Relaxed structures: CuZn(110) on Sn-ended Ti2SnC(0001) (211 MAX structure)

The metal film is strained to fit the substrate, and the learned potential PET-MAD placed it. DFT then relaxed the substrate's upper half and the film's two nearest planes, with the rest of the film rigid.

The interface (16 C, 24 Cu, 16 Sn, 32 Ti and 24 Zn atoms), relaxed in r2SCAN+rVV10:
112
Lattice="0 5.4666 0 -12.6245 0 0 0 0 31.2005" pbc="T T F"
Ti -9.468 1.822 5.5
Ti -6.312 1.822 5.5
Ti -3.156 1.822 5.5
Ti 0 1.822 5.5
Ti -11.046 4.556 5.5
Ti -7.89 4.556 5.5
Ti -4.734 4.556 5.5
Ti -1.578 4.556 5.5
C -9.468 0 6.545
C -6.312 0 6.545
C -3.156 0 6.545
C 0 0 6.545
C -11.046 2.733 6.545
C -7.89 2.733 6.545
C -4.734 2.733 6.545
C -1.578 2.733 6.545
Ti -11.046 0.911 7.696
Ti -7.89 0.911 7.696
Ti -4.734 0.911 7.696
Ti -1.578 0.911 7.696
Ti -9.468 3.645 7.696
Ti -6.312 3.645 7.696
Ti -3.156 3.645 7.696
Ti 0 3.645 7.696
Sn -9.468 1.822 10.012
Sn -6.312 1.822 10.012
Sn -3.156 1.822 10.012
Sn 0 1.822 10.012
Sn -11.046 4.556 10.012
Sn -7.89 4.556 10.012
Sn -4.734 4.556 10.012
Sn -1.578 4.556 10.012
Ti -11.042 0.909 12.32
Ti -7.889 0.909 12.33
Ti -4.736 0.909 12.328
Ti -1.581 0.908 12.319
Ti -9.468 3.64 12.328
Ti -6.313 3.644 12.324
Ti -3.156 3.64 12.324
Ti 0.001 3.644 12.322
C -11.045 2.729 13.448
C -4.734 2.729 13.447
C -1.58 2.729 13.444
C -3.155 5.462 13.447
C 0.001 5.462 13.437
C -7.89 2.728 13.451
C -9.469 5.462 13.45
C -6.313 5.463 13.455
Ti -0.001 1.81 14.538
Ti -9.472 1.813 14.563
Ti -6.311 1.823 14.561
Ti -3.153 1.815 14.558
Ti -7.89 4.544 14.557
Ti -4.733 4.544 14.553
Ti -11.046 4.554 14.555
Ti -1.578 4.553 14.553
Sn -11.069 0.918 16.864
Sn -7.881 0.903 16.883
Sn -4.736 0.901 16.886
Sn -1.561 0.914 16.857
Sn -9.471 3.642 16.874
Sn -3.15 3.646 16.859
Sn 0.001 3.638 16.869
Sn -6.306 3.651 16.88
Cu -0.025 0.892 19.184
Cu -4.188 3.632 19.311
Cu -8.398 0.92 19.419
Cu -4.287 0.924 19.434
Zn -10.574 2.286 19.39
Zn -6.351 2.314 19.382
Zn -2.122 2.275 19.381
Cu -8.492 3.635 19.355
Cu -0.034 3.664 19.43
Zn -10.538 5.033 19.381
Zn -6.346 5.006 19.388
Zn -2.163 5.045 19.383
Zn -0.346 2.242 21.433
Zn -0.36 5.058 21.449
Cu -10.88 0.915 21.502
Cu -6.657 0.927 21.466
Cu -2.534 0.928 21.49
Zn -8.783 2.28 21.474
Zn -4.566 2.323 21.473
Cu -10.919 3.664 21.469
Cu -6.728 3.653 21.501
Cu -2.426 3.653 21.481
Zn -8.769 5.019 21.47
Zn -4.566 4.976 21.459
Cu -12.591 0.917 23.569
Cu -8.382 0.917 23.569
Cu -4.174 0.917 23.569
Zn -10.486 2.284 23.569
Zn -6.278 2.284 23.569
Zn -2.07 2.284 23.569
Cu -12.591 3.65 23.569
Cu -8.382 3.65 23.569
Cu -4.174 3.65 23.569
Zn -10.486 5.017 23.569
Zn -6.278 5.017 23.569
Zn -2.07 5.017 23.569
Cu -10.486 0.917 25.624
Cu -6.278 0.917 25.624
Cu -2.07 0.917 25.624
Zn -12.591 2.284 25.624
Zn -8.382 2.284 25.624
Zn -4.174 2.284 25.624
Cu -10.486 3.65 25.624
Cu -6.278 3.65 25.624
Cu -2.07 3.65 25.624
Zn -12.591 5.017 25.624
Zn -8.382 5.017 25.624
Zn -4.174 5.017 25.624

The strained film alone (24 Cu and 24 Zn atoms), relaxed in r2SCAN+rVV10:
48
Lattice="0 5.4666 0 -12.6245 0 0 0 0 31.2005" pbc="T T F"
Zn -10.568 2.286 19.256
Zn -6.364 2.283 19.257
Zn -2.155 2.285 19.259
Zn -10.571 5.017 19.256
Zn -6.363 5.021 19.258
Zn -2.152 5.018 19.257
Cu -8.47 0.919 19.407
Cu -4.259 0.918 19.406
Cu -0.05 0.92 19.405
Cu -8.466 3.654 19.413
Cu -4.261 3.654 19.417
Cu -0.051 3.651 19.407
Cu -10.922 0.918 21.451
Cu -6.714 0.918 21.455
Cu -2.503 0.917 21.456
Zn -8.804 2.284 21.478
Zn -4.596 2.283 21.478
Zn -0.39 2.286 21.48
Cu -10.918 3.65 21.453
Cu -6.712 3.651 21.454
Cu -2.508 3.652 21.453
Zn -8.804 5.018 21.478
Zn -4.598 5.02 21.479
Zn -0.388 5.016 21.479
Cu -12.591 0.917 23.569
Cu -8.382 0.917 23.569
Cu -4.174 0.917 23.569
Zn -10.486 2.284 23.569
Zn -6.278 2.284 23.569
Zn -2.07 2.284 23.569
Cu -12.591 3.65 23.569
Cu -8.382 3.65 23.569
Cu -4.174 3.65 23.569
Zn -10.486 5.017 23.569
Zn -6.278 5.017 23.569
Zn -2.07 5.017 23.569
Cu -10.486 0.917 25.624
Cu -6.278 0.917 25.624
Cu -2.07 0.917 25.624
Zn -12.591 2.284 25.624
Zn -8.382 2.284 25.624
Zn -4.174 2.284 25.624
Cu -10.486 3.65 25.624
Cu -6.278 3.65 25.624
Cu -2.07 3.65 25.624
Zn -12.591 5.017 25.624
Zn -8.382 5.017 25.624
Zn -4.174 5.017 25.624

The substrate's slab alone (16 C, 16 Sn and 32 Ti atoms), relaxed in r2SCAN+rVV10:
64
Lattice="0 5.4666 0 -12.6245 0 0 0 0 31.2005" pbc="T T F"
Ti -9.468 1.822 5.5
Ti -6.312 1.822 5.5
Ti -3.156 1.822 5.5
Ti 0 1.822 5.5
Ti -11.046 4.556 5.5
Ti -7.89 4.556 5.5
Ti -4.734 4.556 5.5
Ti -1.578 4.556 5.5
C -9.468 0 6.545
C -6.312 0 6.545
C -3.156 0 6.545
C 0 0 6.545
C -11.046 2.733 6.545
C -7.89 2.733 6.545
C -4.734 2.733 6.545
C -1.578 2.733 6.545
Ti -11.046 0.911 7.696
Ti -7.89 0.911 7.696
Ti -4.734 0.911 7.696
Ti -1.578 0.911 7.696
Ti -9.468 3.645 7.696
Ti -6.312 3.645 7.696
Ti -3.156 3.645 7.696
Ti 0 3.645 7.696
Sn -9.468 1.822 10.012
Sn -6.312 1.822 10.012
Sn -3.156 1.822 10.012
Sn 0 1.822 10.012
Sn -11.046 4.556 10.012
Sn -7.89 4.556 10.012
Sn -4.734 4.556 10.012
Sn -1.578 4.556 10.012
Ti -11.046 0.911 12.323
Ti -7.89 0.911 12.323
Ti -4.734 0.911 12.323
Ti -1.578 0.911 12.323
Ti -9.468 3.644 12.323
Ti -6.312 3.644 12.323
Ti -3.156 3.644 12.323
Ti 0 3.644 12.323
C -9.469 0 13.44
C -6.313 0 13.44
C -3.156 0 13.44
C 0 0 13.44
C -11.047 2.733 13.44
C -7.891 2.733 13.44
C -4.735 2.733 13.44
C -1.578 2.733 13.44
Ti -9.468 1.822 14.539
Ti -6.312 1.822 14.539
Ti -3.156 1.822 14.539
Ti 0 1.822 14.539
Ti -11.046 4.556 14.539
Ti -7.89 4.556 14.539
Ti -4.734 4.556 14.539
Ti -1.578 4.556 14.539
Sn -11.041 0.914 17.037
Sn -7.885 0.914 17.037
Sn -4.729 0.914 17.037
Sn -1.573 0.914 17.037
Sn -12.619 3.647 17.037
Sn -9.463 3.647 17.037
Sn -6.307 3.647 17.037
Sn -3.151 3.647 17.037

The strained film alone (24 Cu and 24 Zn atoms), relaxed in r2SCAN+rVV10:
48
Lattice="0 5.4666 0 -12.6245 0 0 0 0 31.2005" pbc="T T F"
Zn -10.732 1.589 19.001
Zn -6.523 1.589 19.001
Zn -2.315 1.589 19.001
Zn -10.732 4.323 19.001
Zn -6.523 4.323 19.001
Zn -2.315 4.323 19.001
Cu -8.627 0.223 19.173
Cu -4.419 0.223 19.173
Cu -0.211 0.223 19.173
Cu -8.627 2.956 19.173
Cu -4.419 2.956 19.173
Cu -0.211 2.956 19.173
Cu -10.732 0.223 21.206
Cu -6.524 0.223 21.206
Cu -2.316 0.223 21.206
Cu -10.732 2.956 21.206
Cu -6.524 2.956 21.206
Cu -2.316 2.956 21.206
Zn -8.628 1.589 21.25
Zn -4.42 1.589 21.25
Zn -0.211 1.589 21.25
Zn -8.628 4.323 21.25
Zn -4.42 4.323 21.25
Zn -0.211 4.323 21.25
Cu -8.625 0.224 23.335
Cu -4.417 0.224 23.335
Cu -0.209 0.224 23.335
Zn -10.729 1.591 23.335
Zn -6.521 1.591 23.335
Zn -2.313 1.591 23.335
Cu -8.625 2.957 23.335
Cu -4.417 2.957 23.335
Cu -0.209 2.957 23.335
Zn -10.729 4.324 23.335
Zn -6.521 4.324 23.335
Zn -2.313 4.324 23.335
Cu -10.729 0.224 25.39
Cu -6.521 0.224 25.39
Cu -2.313 0.224 25.39
Zn -8.625 1.591 25.39
Zn -4.417 1.591 25.39
Zn -0.209 1.591 25.39
Cu -10.729 2.957 25.39
Cu -6.521 2.957 25.39
Cu -2.313 2.957 25.39
Zn -8.625 4.324 25.39
Zn -4.417 4.324 25.39
Zn -0.209 4.324 25.39
